Crystal record: Rb4HFBr2 (Cmmm)

This crystal was derived from Cs2FI (P4/mbm; itself a randomly generated crystal) by replacing 50% of the F by H in an ordered pattern, then replacing I by Br, then replacing Cs by Rb.

Structure relaxed by PBE in the program Quantum ESPRESSO. Also run on that structure: the hybrid PBE0@PBE (GPAW) and PBEsol (GPAW). Relaxed separately: the machine-learned potential SevenNet-0.

Computing times, on virtual CPUs of a shared server
Method | k-points | One run
PBE (Quantum ESPRESSO) | 3×3×6 | not given
PBEsol (GPAW) | 3×3×6 | 3 min on 2 CPUs
PBE0@PBE (GPAW) | 2×2×3 | 59 s on 2 CPUs
SevenNet-0 | n/a | under 1 s on 1 CPU
One run is the wall time to compute the 8-atom cell from scratch, at fixed geometry with those k-points, plus any analysis of its bands, orbitals and charges, which differs between methods.

A machine-learned potential finds that this structure, once disturbed, distorts and gains at least 38 meV per atom. The PBE0@PBE k-mesh misses a band edge, which was reached by a step of 0.08 eV along the PBE bands. The formation energy's elemental references include the Br2 molecule.

data_Rb4HFBr2
_symmetry_space_group_name_H-M 'Cmmm'
_symmetry_Int_Tables_number 65
_cell_length_a 11.164
_cell_length_b 11.839
_cell_length_c 3.977
_cell_angle_alpha 90
_cell_angle_beta 90
_cell_angle_gamma 90
loop_
_atom_site_label
_atom_site_fract_x
_atom_site_fract_y
_atom_site_fract_z
H1 0 0.5 0
F1 0 0 0
Br1 0.25 0.25 0
Rb1 0 0.3241 0.5
Rb2 0.1725 0 0.5

Property | Method and value
Band gap (eV) | PBE gives 3.05, PBE0@PBE gives 4.77, PBEsol gives 2.94
Formation energy (eV/atom) | PBE gives −1.545, SevenNet-0 gives −1.548
Volume per atom (Å³) | PBE gives 32.86, SevenNet-0 gives 33.53
Bulk modulus (GPa) | SevenNet-0 gives 12
Harmonic-mean electron mass (m_e) | PBEsol gives 0.841
Harmonic-mean hole mass (m_e) | PBEsol gives 3.10

In PBE the gap is indirect; the valence edge is mainly H s. Local-orbital PBEsol in the program SIESTA disagrees on the volume per atom, giving 29.06 Å³.

At 0 K, PBE finds it unstable, with imaginary vibration at the zone centre (down to 37i cm⁻¹).